Relaxed structures: R-3m KPrTe2(0001) on R-3c Al2O3(0001)

2 cells of KPrTe2(0001) on 2 of Al2O3(0001), with [11-20] along [1-210]; the film is strained by +2.7% and +2.7% in the plane and −2.5% along its normal. The learned potential PET-MAD placed the film on the substrate, for up to three pairs of terminations. DFT then relaxed up to 6 Å on each side of the interface, with the rest of the substrate held and the rest of the film rigid, and the same atoms of each slab alone.

The interface (32 Al, 6 K, 48 O, 6 Pr and 12 Te atoms), relaxed in r2SCAN+rVV10:
104
Lattice="4.7491 0 0 0 8.2256 0 0 0 53.76" pbc="T T F"
Al 0.001 2.742 6.921
Al 2.375 6.855 6.921
O 3.249 0.062 7.114
O 0.804 1.268 7.114
O 3.071 2.781 7.113
O 0.875 4.175 7.114
O 3.178 5.381 7.114
O 0.697 6.894 7.113
Al 2.375 1.37 7.996
Al 0 5.483 7.996
Al 0 0 8.26
Al 2.375 4.112 8.26
O 1.637 0.089 9.261
O 3.853 1.371 9.261
O 1.634 2.649 9.26
O 4.012 4.202 9.261
O 1.478 5.484 9.261
O 4.009 6.762 9.26
Al 0 2.741 10.135
Al 2.375 6.854 10.135
Al 2.374 1.371 10.592
Al 0 5.484 10.592
O 0.727 1.482 11.438
O 3.295 2.742 11.438
O 0.727 4.001 11.438
O 3.102 5.595 11.438
O 0.92 6.855 11.438
O 3.102 8.114 11.438
Al 0 0 12.276
Al 2.375 4.113 12.276
Al 0 2.742 12.758
Al 2.375 6.855 12.758
O 1.454 0 13.596
O 4.022 1.26 13.596
O 1.647 2.853 13.596
O 3.829 4.113 13.596
O 1.647 5.372 13.596
O 4.022 6.966 13.596
Al 2.375 1.371 14.434
Al 0 5.484 14.434
Al 0 0 14.917
Al 2.375 4.113 14.917
O 3.102 0.111 15.755
O 0.92 1.371 15.755
O 3.102 2.631 15.755
O 0.727 4.224 15.755
O 3.295 5.484 15.755
O 0.727 6.743 15.755
Al 0 2.742 16.593
Al 2.375 6.855 16.593
Al 2.375 1.371 17.076
Al 0 5.484 17.076
O 4.022 1.482 17.914
O 1.454 2.742 17.914
O 4.022 4.001 17.914
O 1.647 5.595 17.914
O 3.829 6.855 17.914
O 1.647 8.114 17.914
Al 2.391 4.136 18.793
Al 4.731 8.204 18.785
Al 0.011 2.738 19.124
Al 2.362 6.86 19.264
O 3.278 0.014 20.07
O 0.728 1.339 20.14
O 3.214 2.824 20.135
O 0.863 4.063 20.143
O 3.094 5.375 20.076
O 0.707 6.971 20.099
Al 2.391 1.323 21.111
Al 4.719 5.546 21.189
Al 2.372 4.189 21.428
Al 4.745 8.19 21.436
Al 4.746 2.77 21.742
O 3.899 1.338 22.218
O 1.667 2.71 22.161
O 3.957 4.215 22.226
O 1.59 0.07 22.283
O 1.496 5.488 22.258
O 3.978 6.833 22.287
Al 2.352 6.844 22.893
K 2.409 1.736 24.282
Te 2.383 6.949 25.715
Te 0.027 2.989 26.113
Pr 0.019 0.184 27.606
Pr 2.398 4.304 27.675
Te 2.395 1.554 29.36
Te 0.02 5.666 29.36
K 0.018 2.926 31.594
K 2.393 7.038 31.594
Te 0.019 0.187 33.83
Te 2.393 4.3 33.83
Pr 2.394 1.554 35.554
Pr 0.02 5.667 35.554
Te 0.02 2.924 37.282
Te 2.395 7.037 37.282
K 0.018 0.184 39.515
K 2.393 4.296 39.515
Te 2.393 1.558 41.751
Te 0.019 5.671 41.751
Pr 0.02 2.956 43.476
Pr 2.393 7.013 43.51
Te 2.397 4.309 45.218
Te 0.021 0.174 45.261
K 2.397 1.587 47.119

The strained slab of R-3m KPrTe2(0001) alone (6 K, 6 Pr and 12 Te atoms), relaxed in r2SCAN+rVV10:
24
Lattice="4.7491 0 0 0 8.2256 0 0 0 38.4" pbc="T T F"
K 2.392 1.328 7.636
Te 0.015 2.741 9.494
Te 2.389 6.833 9.538
Pr 2.386 4.13 11.241
Pr 0.02 8.184 11.286
Te 2.386 1.357 13.006
Te 0.011 5.47 13.006
K 0.009 2.729 15.239
K 2.384 6.842 15.239
Te 2.384 4.103 17.475
Te 0.009 8.216 17.475
Pr 2.385 1.357 19.199
Pr 0.011 5.47 19.199
Te 0.011 2.728 20.927
Te 2.386 6.84 20.927
K 2.384 4.1 23.16
K 0.009 8.213 23.16
Te 2.384 1.361 25.396
Te 0.009 5.474 25.396
Pr 0.011 2.76 27.121
Pr 2.384 6.817 27.155
Te 2.388 4.112 28.863
Te 0.012 8.203 28.907
K 2.388 1.39 30.764
